Relaxed structures: amorphous SiO2/HfO2 with an oxide layer of 75% Po and 25% Sr

Each slab has the added oxide between SiO2 below and HfO2 above. Learned potentials melted, quenched and relaxed it. DFT then relaxed only its middle, for up to 12 steps.

A slab (Hf24O110Po6Si24Sr2), relaxed in r2SCAN:
166
Lattice="10.5 0 0 0 10.5 0 0 0 29" pbc="T T F"
O 7.79 6.24 5.025
O 10.41 6.859 5.015
O 4.939 6.402 5.076
O 6.233 4.165 5.25
O 9.533 4.225 5.355
O 2.525 7.428 5.399
O 0.733 9.463 5.386
O 2.498 0.951 5.565
O 7.831 2.153 5.646
Si 6.339 5.727 5.58
Si 9.263 5.832 5.607
O 10.414 1.648 5.671
Si 0.988 7.881 5.735
O 5.089 1.95 5.809
Si 1.001 0.464 6.013
Si 6.422 2.822 6.117
Si 9.294 2.764 6.081
Si 3.802 6.824 6.192
Si 3.625 1.691 6.476
O 2.949 3.075 6.963
O 3.467 5.588 7.225
O 6.349 5.993 7.186
O 9.305 6.053 7.231
O 4.55 7.909 7.157
O 0.857 7.606 7.338
O 0.977 0.293 7.618
O 1.061 4.887 7.574
O 3.947 0.714 7.71
O 9.174 3.035 7.704
O 6.599 3.22 7.704
O 7.126 8.416 7.661
Si 2.572 4.368 7.837
Si 5.906 7.375 7.892
Si 0.24 6.236 7.967
O 9.079 9.995 8.35
O 6.504 0.295 8.455
Si 7.905 3.385 8.681
Si 7.565 9.588 8.68
Si 10.49 0.222 8.859
Si 4.938 0.512 8.961
O 7.753 4.953 9.092
O 0.322 1.724 9.435
O 2.399 3.769 9.353
O 5.583 7.103 9.45
O 0.035 6.293 9.554
O 4.214 9.789 9.789
O 4.879 1.783 9.986
O 0.55 9.812 10.046
O 8.266 2.617 10.081
Si 1.362 2.761 10.148
O 7.597 9.057 10.218
Po 8.594 6.177 10.399
O 0.247 3.593 10.978
O 2.412 1.928 11.074
Si 5.391 6.933 11.051
Si 9.198 3.214 11.327
O 4.445 5.646 11.302
Si 3.83 9.521 11.349
Si 4.014 1.885 11.37
Si 0.718 9.555 11.611
O 8.524 4.646 11.685
O 6.837 6.73 11.739
O 4.746 8.261 11.78
O 2.292 9.14 11.77
O 10.11 8.389 11.918
O 4.221 0.421 12.133
O 4.534 3.131 12.241
Po 8.129 8.649 12.529
O 9.086 2.194 12.564
Si 4.185 4.703 12.621
O 0.387 0.262 12.671
O 2.604 4.722 12.964
Si 9.637 0.969 13.482
O 10.108 4.637 13.628
O 8.415 10.405 13.562
O 5.162 5.223 13.799
O 8.905 7.354 13.896
Po 1.156 5.532 14.226
O 4.201 8.197 14.945
O 9.947 1.53 14.971
Po 5.463 10.112 15.008
O 6.776 8.335 15.271
O 1.344 3.899 15.478
Po 5.437 6.592 15.451
Sr 8.859 3.896 15.596
Hf 8.854 7.685 15.849
Sr 2.08 8.789 15.924
O 10.131 9.313 15.91
O 3.826 0.194 16.053
O 6.828 0.55 16.103
O 10.405 6.341 16.112
O 7.465 5.987 16.208
O 3.483 5.156 16.39
Si 2.412 3.964 16.684
Po 10.181 0.673 17.004
O 2.623 2.513 17.35
O 8.649 2.102 17.476
O 5.317 7.207 17.792
O 1.946 7.268 17.932
O 1.933 10.096 17.941
O 5.359 2.012 17.968
O 1.701 4.681 18.022
O 8.948 4.753 18.043
O 8.87 7.372 17.95
O 8.751 10.065 17.991
Hf 3.703 0.751 18.149
O 5.361 9.961 18.077
Hf 6.998 0.789 18.181
O 5.452 4.781 18.178
Hf 0.106 6.107 18.291
Hf 3.672 6.046 18.415
Hf 7.157 5.972 18.366
O 0.2 2.229 19.246
Hf 5.396 3.307 19.532
Hf 8.969 3.299 19.472
Hf 5.384 8.615 19.546
Hf 1.84 8.762 19.518
Hf 1.85 3.259 19.59
Hf 8.926 8.744 19.575
O 3.549 2.164 19.737
O 7.217 2.228 19.661
O 0.13 7.471 19.729
O 7.102 7.476 19.712
O 3.663 7.499 19.791
O 3.569 4.726 19.949
O 3.608 10.015 19.944
O 0.147 4.739 19.989
O 7.213 4.722 19.996
O 0.117 9.92 20.02
O 7.13 10.009 19.96
O 1.883 3.583 21.641
O 5.381 3.582 21.641
O 8.882 3.582 21.642
O 1.88 8.832 21.642
O 5.382 8.832 21.645
O 8.882 8.832 21.645
O 1.883 0.857 21.837
O 5.385 0.857 21.837
O 8.882 0.856 21.842
O 1.885 6.108 21.834
O 5.382 6.107 21.838
O 8.883 6.106 21.841
Hf 0.134 4.994 22.125
Hf 3.633 4.993 22.126
Hf 7.131 4.994 22.126
Hf 0.133 10.243 22.129
Hf 3.633 10.244 22.126
Hf 7.132 10.243 22.131
Hf 1.884 2.33 23.224
Hf 5.383 2.328 23.225
Hf 8.883 2.329 23.226
Hf 1.884 7.577 23.224
Hf 5.382 7.578 23.227
Hf 8.884 7.578 23.227
O 0.133 3.62 23.595
O 3.632 3.621 23.598
O 7.129 3.62 23.597
O 0.133 8.868 23.599
O 3.629 8.871 23.596
O 7.132 8.87 23.602
O 0.133 1.181 23.651
O 3.634 1.181 23.651
O 7.132 1.181 23.656
O 0.136 6.428 23.65
O 3.634 6.43 23.653
O 7.131 6.431 23.651

A slab (Hf24O110Po6Si24Sr2), relaxed in r2SCAN:
166
Lattice="10.5 0 0 0 10.5 0 0 0 29" pbc="T T F"
O 7.074 5.351 5.026
O 8.519 3.264 5.097
O 4.987 6.878 5.186
O 9.658 9.838 5.217
O 0.181 1.954 5.365
O 0.359 4.674 5.377
O 10.15 7.222 5.388
O 5.812 2.971 5.464
O 3.707 4.437 5.5
O 2.232 6.563 5.455
O 7.643 7.976 5.466
Si 7.146 3.866 5.694
Si 6.57 6.749 5.676
Si 9.993 3.36 5.788
Si 3.713 6.039 5.848
Si 9.18 8.419 5.893
Si 0.029 0.477 6.017
Si 0.732 6.16 5.957
O 3.584 1.677 6.109
Si 4.358 3.107 6.198
O 1.559 10.446 6.225
Si 2.772 0.63 7.067
O 7.267 3.893 7.319
O 6.54 6.491 7.264
O 9.819 3.483 7.399
O 9.779 0.637 7.461
O 3.912 6.239 7.452
O 9.44 8.628 7.512
O 0.684 6.24 7.587
O 3.672 9.899 7.669
O 4.418 3.445 7.768
O 2.139 1.494 8.295
Si 8.556 4.02 8.274
Si 5.299 6.483 8.276
Si 9.726 9.904 8.537
O 8.817 5.601 8.597
O 5.236 8.002 8.928
Si 10.316 6.122 8.958
Si 4.329 9.366 9.058
Si 4.441 3.873 9.302
O 5.327 5.287 9.406
O 0.645 10.108 9.367
O 8.466 9.957 9.536
O 8.457 3.126 9.614
Si 1.451 1.028 9.695
O 2.899 4.029 9.717
O 5.056 0.118 9.782
O 0.461 4.978 9.919
O 10.174 7.476 9.879
O 2.484 6.539 9.964
O 3.115 9.011 10.057
O 4.973 2.672 10.235
O 0.295 2.001 10.287
Si 1.979 5.077 10.496
O 2.722 1.085 10.723
Si 4.378 1.246 10.773
Si 9.325 2.442 10.806
Si 2.779 7.753 10.972
Si 8.295 10.088 11.168
O 8.479 1.195 11.449
Si 10.355 7.947 11.429
O 9.691 9.383 11.742
O 1.421 8.075 11.827
O 7.055 9.396 11.844
O 3.981 7.378 11.984
O 9.479 3.431 12.088
O 2.101 5.001 12.077
Sr 6.443 7.113 12.195
O 4.848 1.122 12.297
O 6.928 4.798 12.427
O 9.58 6.848 12.371
Po 7.99 3.618 13.474
Po 3.254 5.982 13.651
Si 9.803 6.49 13.949
O 3.79 4.076 14.039
Po 4.957 10.447 13.999
O 0.875 6.605 14.319
O 5.206 6.655 14.344
O 9.178 5.039 14.368
Po 0.134 0.234 14.636
O 3.403 0.945 14.722
O 9.045 7.623 14.824
O 6.225 1.156 14.886
O 9.004 1.216 15.179
Hf 2.813 2.853 15.239
O 1.001 1.915 15.251
O 1.326 4.364 15.806
O 4.576 9.038 15.932
O 3.183 6.448 16
O 7.65 9.425 16.04
O 0.512 9.526 16.141
Hf 5.165 7.133 16.309
Si 8.307 7.983 16.26
O 7.12 6.915 16.441
Hf 7.388 0.834 16.543
Po 1.247 6.249 16.457
O 7.581 2.91 16.798
O 3.606 3.145 16.933
Sr 10.071 3.082 16.984
O 9.348 7.915 17.523
O 9.102 0.421 17.949
O 5.804 0.586 17.882
Po 3.759 9.773 17.869
O 5.451 5.585 17.956
O 1.72 0.487 18.072
O 8.881 5.177 18.139
Hf 0.221 9.483 18.236
Hf 7.124 4.178 18.291
O 1.993 5.466 18.256
O 2.117 8.358 18.307
O 4.816 8.063 18.371
Hf 3.744 4.301 18.538
O 5.382 3.271 19.076
O 0.071 2.519 19.34
O 7.636 2.642 19.497
Hf 8.985 6.644 19.552
O 7.373 7.823 19.647
Hf 5.717 1.41 19.725
O 0.084 7.961 19.666
Hf 9.008 1.285 19.792
Hf 1.747 1.553 19.757
O 2.905 3.082 19.757
Hf 1.747 6.746 19.815
Hf 5.724 6.818 19.751
O 3.871 0.294 19.994
O 0.21 0.037 20.202
O 7.157 5.345 20.156
O 3.741 5.828 20.162
O 7.251 0.222 20.294
O 0.238 5.54 20.28
O 1.982 1.376 21.868
O 5.487 1.372 21.867
O 8.984 1.375 21.871
O 1.981 6.626 21.869
O 5.486 6.623 21.865
O 8.987 6.624 21.865
O 1.985 4.097 22.064
O 5.485 4.095 22.058
O 8.986 4.096 22.066
O 1.984 9.348 22.066
O 5.486 9.345 22.061
O 8.984 9.347 22.061
Hf 3.735 5.211 22.349
Hf 7.236 5.21 22.347
Hf 3.735 10.46 22.35
Hf 0.235 5.212 22.353
Hf 0.233 10.462 22.353
Hf 7.235 10.462 22.352
Hf 1.985 2.624 23.453
Hf 5.485 2.625 23.45
Hf 8.984 2.624 23.457
Hf 1.984 7.875 23.454
Hf 5.485 7.873 23.45
Hf 8.984 7.873 23.451
O 0.234 1.33 23.828
O 3.734 1.328 23.822
O 7.235 1.329 23.827
O 0.232 6.579 23.828
O 3.737 6.577 23.823
O 7.236 6.579 23.82
O 0.235 3.772 23.88
O 3.736 3.77 23.876
O 7.231 3.772 23.878
O 0.232 9.022 23.878
O 3.736 9.019 23.877
O 7.234 9.021 23.878

A slab (Hf24O110Po6Si24Sr2), relaxed in r2SCAN:
166
Lattice="10.5 0 0 0 10.5 0 0 0 29" pbc="T T F"
O 1.726 0.815 5.045
O 8.563 4.352 5.099
O 4.494 1.259 5.244
O 8.873 7.211 5.178
O 9.904 9.843 5.166
O 7.326 1.817 5.369
O 9.898 2.016 5.403
O 2.766 3.223 5.426
O 5.592 3.574 5.65
Si 0.227 0.651 5.707
Si 2.967 1.622 5.737
O 6.58 5.995 5.707
Si 8.563 2.838 5.784
Si 8.208 5.837 5.754
Si 5.797 2.002 5.912
O 1.761 5.754 5.931
Si 9.53 8.482 5.994
Si 2.728 4.519 6.38
Si 5.654 4.928 6.516
O 0.451 7.987 6.548
O 4.114 5.325 6.641
Si 1.43 6.865 7.082
O 8.553 8.902 7.207
O 0.432 0.506 7.323
O 2.876 1.287 7.331
O 8.64 5.703 7.325
O 8.455 3.114 7.398
O 5.712 1.647 7.483
O 2.737 7.598 7.712
O 2.188 3.916 7.795
O 6.353 4.644 7.962
Si 7.969 4.474 8.172
Si 1.719 0.686 8.306
O 0.811 6.047 8.334
O 6.681 10.021 8.625
Si 8.082 9.222 8.704
O 2.477 9.87 8.815
Si 6.068 1.001 8.917
Si 1.53 4.78 9.063
Si 2.973 8.39 9.081
O 7.979 7.794 9.486
O 4.496 8.131 9.626
O 9.07 10.141 9.64
O 1.263 1.388 9.668
O 7.122 1.966 9.662
O 8.227 4.369 9.718
O 4.783 0.799 9.886
O 0.469 3.992 9.982
O 2.574 5.358 10.194
O 1.993 7.909 10.278
Si 7.768 3.084 10.621
Si 8.039 7.432 11.07
Si 1.413 0.974 11.234
O 9.189 2.555 11.209
Si 2.365 6.636 11.202
Si 4.969 7.911 11.187
Si 9.101 10.167 11.268
Si 4.477 0.42 11.448
Si 0.058 3.386 11.436
O 8.973 6.204 11.515
O 6.452 7.285 11.468
O 2.847 0.37 11.596
O 6.718 3.698 11.654
O 0.164 10.496 11.71
O 8.861 8.645 11.81
O 5.012 9.403 11.822
O 3.841 6.928 11.867
O 7.865 0.442 11.959
O 1.198 2.376 11.998
O 1.127 6.572 12.24
O 5.252 1.367 12.465
O 10.372 4.403 12.663
Si 10.114 5.997 12.688
Po 6.192 3.803 13.612
Po 6.842 0.383 13.768
O 7.55 2.281 13.925
Sr 0.321 8.914 13.939
O 7.79 4.975 14.052
O 9.794 6.736 14.055
O 2.725 9.018 14.16
O 8.576 9.971 14.572
O 5.11 2.353 14.918
O 2.881 0.729 15.899
Po 8.193 6.049 15.862
Po 3.553 2.587 16.147
Sr 8.603 2.713 16.143
Po 2.999 9.118 16.076
O 6.703 4.668 16.384
O 9.729 4.797 16.398
O 1.1 8.469 16.381
O 7.05 0.79 16.494
O 10.082 0.838 16.536
O 7.219 8.267 16.606
Hf 8.477 9.928 16.64
O 4.862 2.667 17.691
O 2.197 2.504 18.046
O 4.962 9.817 18.14
Po 0.586 4.711 18.214
O 5.016 6.389 18.16
O 2.264 6.567 18.188
Hf 0.609 0.996 18.272
O 10.083 2.818 18.268
O 7.542 6.254 18.284
O 10.104 6.559 18.289
O 9.962 9.602 18.251
O 2.157 9.898 18.288
O 7.369 2.834 18.368
Hf 6.171 4.643 18.424
Hf 6.165 8.088 18.441
Hf 6.152 1.034 18.469
O 7.49 9.905 18.533
Hf 0.874 8.113 18.572
O 4.478 4.432 19.612
Hf 3.527 6.327 19.685
O 4.522 1.18 19.797
Hf 3.235 2.775 19.79
O 9.74 4.626 19.844
Hf 3.511 9.87 19.809
O 9.77 1.043 19.868
Hf 8.688 2.812 19.891
Hf 8.716 6.395 19.925
O 4.512 8.104 19.89
Hf 8.806 9.787 20.048
O 1.997 4.55 20.131
O 1.98 1.103 20.235
O 7.253 4.612 20.234
O 7.249 8.033 20.212
O 9.805 8.078 20.176
O 2.033 8.151 20.241
O 7.25 1.146 20.268
O 0.218 2.842 21.843
O 5.468 2.842 21.849
O 0.216 6.343 21.845
O 5.466 6.344 21.85
O 0.216 9.841 21.845
O 5.465 9.843 21.85
O 2.747 2.843 22.043
O 7.995 2.844 22.047
O 2.745 6.342 22.044
O 7.993 6.346 22.048
O 2.744 9.843 22.044
O 7.993 9.844 22.047
Hf 1.633 1.093 22.328
Hf 6.882 1.094 22.335
Hf 1.634 4.591 22.328
Hf 6.884 4.594 22.334
Hf 1.632 8.092 22.328
Hf 6.88 8.094 22.337
Hf 4.219 2.841 23.434
Hf 9.471 2.843 23.431
Hf 4.217 6.341 23.434
Hf 9.469 6.343 23.431
Hf 4.216 9.842 23.434
Hf 9.469 9.842 23.431
O 0.264 1.094 23.799
O 5.513 1.092 23.807
O 0.265 4.591 23.799
O 5.513 4.592 23.804
O 0.264 8.093 23.802
O 5.512 8.093 23.809
O 3.072 1.093 23.857
O 8.324 1.094 23.86
O 3.073 4.593 23.858
O 8.325 4.595 23.859
O 3.071 8.093 23.856
O 8.324 8.095 23.86

A slab (Hf24O110Po6Si24Sr2), relaxed in r2SCAN:
166
Lattice="10.5 0 0 0 10.5 0 0 0 29" pbc="T T F"
O 9.453 1.031 5.032
O 2.692 1.472 5.044
O 0.976 9.902 5.024
O 9.105 8.671 5.23
O 3.424 9.337 5.217
O 3.265 4.152 5.266
O 4.354 6.725 5.29
O 8.498 3.562 5.413
Si 9.963 10.041 5.543
Si 2.359 10.477 5.639
O 0.69 3.065 5.662
O 5.934 4.643 5.702
Si 9.647 2.476 5.827
Si 2.338 2.895 5.794
O 8.193 6.123 5.757
Si 4.397 5.188 5.905
Si 4.208 8.184 6.037
Si 7.524 4.675 6.141
O 5.645 8.907 6.315
Si 8.807 7.499 6.363
O 10.143 7.243 7.227
O 9.979 10.101 7.165
O 2.252 0.192 7.271
O 9.347 2.107 7.39
O 2.799 2.696 7.351
O 3.351 7.867 7.39
O 7.481 0.161 7.517
O 3.961 5.355 7.473
O 7.769 8.031 7.47
Si 6.704 9.219 7.5
O 7.533 4.379 7.728
Si 9.003 0.622 7.947
Si 2.952 1.328 8.215
Si 3.072 6.487 8.225
O 1.5 6.109 8.358
O 4.458 0.77 8.479
Si 10.458 6.39 8.543
O 9.845 4.889 8.578
O 5.983 9.216 8.969
Si 8.386 4.404 9.075
O 9.23 0.605 9.538
Si 4.8 10.124 9.596
O 2.263 1.598 9.655
O 3.704 6.574 9.711
O 8.375 3.034 9.899
O 9.894 7.18 9.853
O 3.553 9.159 9.898
O 7.815 5.556 10.089
Si 8.694 1.656 10.652
Si 3.555 7.795 10.77
Si 8.989 6.358 10.936
O 5.028 0.272 11.061
Si 2.168 2.095 11.19
O 7.36 1.099 11.3
O 1.227 3.396 11.342
O 2.076 7.776 11.405
O 9.94 5.174 11.476
O 3.588 2.616 11.754
O 9.697 1.795 11.893
O 4.682 7.645 11.924
O 8.11 7.18 12.024
O 1.572 0.841 12.069
Si 6.094 0.733 12.17
Si 0.648 4.536 12.325
Po 6.052 5.98 12.55
O 1.883 5.544 12.748
Si 0.079 0.734 12.755
Si 1.685 7.174 12.84
O 0.063 7.234 12.903
O 9.783 9.845 12.863
O 5.613 1.965 13.098
Si 4.314 2.956 13.171
O 6.442 10 13.197
O 7.547 4.635 13.319
O 4.698 4.531 13.36
O 0.044 4.021 13.732
Po 9.099 8.074 13.887
O 2.433 7.974 14.003
O 6.128 7.12 14.227
O 0.291 1.274 14.273
O 3.356 2.549 14.415
Po 5.12 9.048 14.447
Po 8.787 4.281 14.81
O 9.083 6.22 15.25
O 3.166 10.226 15.29
Hf 1.937 1.422 15.376
O 10.447 8.511 15.383
O 7.235 2.809 15.944
Hf 1.866 8.754 15.856
O 6.214 9.686 15.981
Sr 8.929 0.257 16.144
Po 3.047 4.92 16.097
O 2.179 6.689 16.215
O 1.36 3.078 16.32
O 0.907 0.059 16.514
O 4.765 5.239 17.118
Sr 0.009 6.658 17.464
Po 6.308 2.881 17.707
O 4.831 1.255 17.887
O 4.556 8.253 17.886
O 7.374 1.004 17.966
O 2.225 4.727 17.982
O 7.229 5.107 18.038
O 1.856 8.6 17.981
O 9.607 9.025 17.975
O 7.114 8.258 18.16
Hf 5.802 9.907 18.184
O 2.119 1.355 18.321
Hf 0.871 3.07 18.302
Hf 5.89 6.643 18.347
O 9.986 1.541 18.419
O 9.87 4.346 18.423
Hf 0.663 10.226 18.619
Hf 3.557 1.364 19.646
O 9.55 6.718 19.634
Hf 3.162 8.263 19.563
Hf 8.551 8.425 19.644
Hf 8.451 1.148 19.727
O 4.399 3.227 19.656
Hf 8.43 5.036 19.654
O 4.453 6.477 19.716
O 4.451 10.011 19.723
Hf 3.229 4.877 19.774
O 7.573 3.049 19.966
O 1.762 3.254 20.139
O 1.984 6.621 20.138
O 7.048 6.608 20.142
O 7.098 10.1 20.057
O 1.963 10.008 20.171
O 9.731 10.128 20.179
O 3.06 1.362 21.788
O 8.31 1.361 21.79
O 3.059 4.856 21.787
O 8.309 4.858 21.791
O 3.058 8.361 21.784
O 8.307 8.359 21.789
O 0.532 1.364 21.985
O 5.781 1.357 21.978
O 0.53 4.86 21.982
O 5.781 4.853 21.983
O 0.53 8.361 21.984
O 5.78 8.355 21.981
Hf 1.649 3.112 22.273
Hf 6.899 3.106 22.271
Hf 1.644 6.609 22.268
Hf 6.895 6.605 22.272
Hf 1.646 10.112 22.27
Hf 6.897 10.107 22.271
Hf 4.314 1.355 23.372
Hf 9.562 1.361 23.375
Hf 4.311 4.853 23.372
Hf 9.562 4.858 23.375
Hf 4.308 8.355 23.369
Hf 9.559 8.358 23.374
O 3.018 3.11 23.748
O 8.268 3.109 23.748
O 3.014 6.611 23.739
O 8.264 6.612 23.747
O 3.016 10.107 23.744
O 8.265 10.109 23.746
O 0.21 3.112 23.801
O 5.46 3.102 23.797
O 0.206 6.608 23.797
O 5.455 6.604 23.796
O 0.207 10.111 23.796
O 5.458 10.106 23.793

A slab (Hf24O110Po6Si24Sr2), relaxed in r2SCAN:
166
Lattice="10.5 0 0 0 10.5 0 0 0 30" pbc="T T F"
O 9.097 1.572 5.483
O 8.231 4.339 5.572
O 7.171 6.848 5.573
O 8.261 9.441 5.629
O 0.413 10.182 5.872
Si 9.341 0.075 6.134
O 5.529 4.785 6.244
O 3.192 10.084 6.224
Si 8.939 3.014 6.275
Si 7.1 5.345 6.253
Si 7.196 8.347 6.261
O 5.653 8.899 6.279
O 5.599 0.946 6.457
O 2.897 3.779 6.696
O 10.487 3.394 6.786
Si 4.717 10.113 6.844
Si 1.708 10.411 6.856
O 1.726 1.472 7.295
O 7.702 2.66 7.299
Si 4.393 4.19 7.302
Si 1.526 3.075 7.36
Si 6.295 1.896 7.596
O 9.164 0.213 7.752
O 7.541 5.536 7.813
O 7.702 8.119 7.79
O 5.116 2.912 7.998
O 1.435 9.415 8.112
O 4.138 5.215 8.535
O 4.487 10.1 8.453
O 6.744 0.899 8.787
Si 7.386 6.855 8.757
O 1.603 3.578 8.893
Si 8.28 0.438 9.072
O 5.848 6.997 9.256
O 3.553 7.771 9.414
Si 4.414 6.405 9.574
Si 1.402 9.728 9.738
Si 4.166 9.258 9.789
O 8.858 1.642 9.976
O 8.408 6.705 9.967
O 0.642 0.608 10.093
O 0.676 5.757 10.08
O 8.017 9.711 10.149
Si 1.168 4.221 10.28
O 0.707 8.44 10.42
O 2.859 9.973 10.417
O 5.415 9.291 10.796
Si 10.194 1.68 10.86
O 0.047 3.257 10.883
O 4.321 5.921 11.102
Si 0.711 7.001 11.134
O 2.393 4.214 11.328
Si 6.943 9.421 11.374
Si 8.336 6.751 11.584
O 7.373 7.971 12
O 7.786 5.351 12.145
Si 3.089 5.489 12.079
O 1.999 6.739 12.09
O 9.881 6.959 12.079
O 10.162 1.298 12.428
O 6.957 10.497 12.567
O 8.463 3.035 13.381
O 3.547 5.048 13.512
Si 7.83 4.538 13.556
Si 9.876 2.275 13.744
O 6.357 4.437 14.22
Sr 3.36 2.614 14.301
O 0.603 3.114 14.343
O 8.816 5.274 14.602
Po 6.869 0.183 14.677
Po 0.472 9.821 14.712
O 5.105 0.971 14.834
O 9.607 1.148 14.914
O 1.938 0.746 14.994
Po 5.068 6.149 15.023
O 9.368 8.203 14.965
Po 0.057 6.37 15.141
O 6.404 8.793 15.175
O 1.691 8.252 15.44
O 4.247 4.545 16.038
O 1.716 5.576 16.15
O 6.677 6.299 16.182
Hf 0.661 1.932 16.416
Hf 7.891 7.945 16.456
Sr 7.538 4.075 16.63
O 2.362 3.027 16.655
O 4.181 7.145 16.722
O 0.362 10.276 16.726
Si 2.747 4.593 16.812
O 9.544 6.499 16.869
Po 3.146 9.014 16.855
O 9.727 3.106 17.009
O 8.249 9.801 17.073
O 6.706 2.556 18.33
O 3.149 0.118 18.431
O 3.032 4.976 18.37
O 7.734 7.562 18.438
O 2.491 7.927 18.409
O 0.702 1.49 18.516
Hf 9.601 10.139 18.518
Po 4.742 2.926 18.722
O 5.583 4.99 18.717
O 8.388 4.771 18.757
O 4.978 8.656 18.824
O 8.751 1.369 18.94
O 0.422 4.84 18.897
O 10.434 8.293 18.899
Hf 4.293 6.623 18.953
Hf 9.668 3.135 19.12
Hf 9.545 6.455 19.085
O 5.205 0.949 19.354
Si 4.37 10.031 19.623
O 8.075 9.874 20.041
O 2.933 2.909 20.118
Hf 1.836 1.15 20.18
Hf 7.151 1.358 20.158
Hf 6.944 8.23 20.231
Hf 1.534 8.259 20.247
Hf 1.846 4.713 20.252
Hf 7.012 4.817 20.264
O 2.925 6.505 20.409
O 5.611 3.137 20.646
O 8.183 3.1 20.626
O 8.195 6.535 20.641
O 5.595 6.597 20.623
O 0.465 10.107 20.568
O 0.493 2.953 20.713
O 0.416 6.548 20.723
O 3.056 9.875 20.655
O 5.598 9.779 20.821
O 1.552 1.255 22.358
O 6.804 1.262 22.365
O 1.554 4.759 22.36
O 6.805 4.753 22.365
O 1.554 8.257 22.364
O 6.803 8.257 22.364
O 4.276 1.258 22.554
O 9.525 1.256 22.554
O 4.277 4.756 22.558
O 9.527 4.758 22.556
O 4.277 8.256 22.559
O 9.525 8.257 22.558
Hf 0.141 3.007 22.84
Hf 0.142 6.508 22.846
Hf 5.391 6.506 22.848
Hf 0.141 10.007 22.844
Hf 5.391 10.008 22.846
Hf 5.394 3.007 22.851
Hf 2.805 1.255 23.944
Hf 8.057 1.256 23.949
Hf 2.804 4.755 23.946
Hf 8.057 4.756 23.949
Hf 2.806 8.255 23.948
Hf 8.056 8.256 23.948
O 1.511 3.008 24.314
O 6.762 3.01 24.328
O 1.511 6.507 24.321
O 6.762 6.508 24.321
O 1.511 10.011 24.319
O 6.761 10.01 24.319
O 3.952 3.004 24.372
O 9.205 3.006 24.369
O 3.952 6.505 24.372
O 9.203 6.507 24.372
O 3.952 10.006 24.37
O 9.203 10.007 24.372
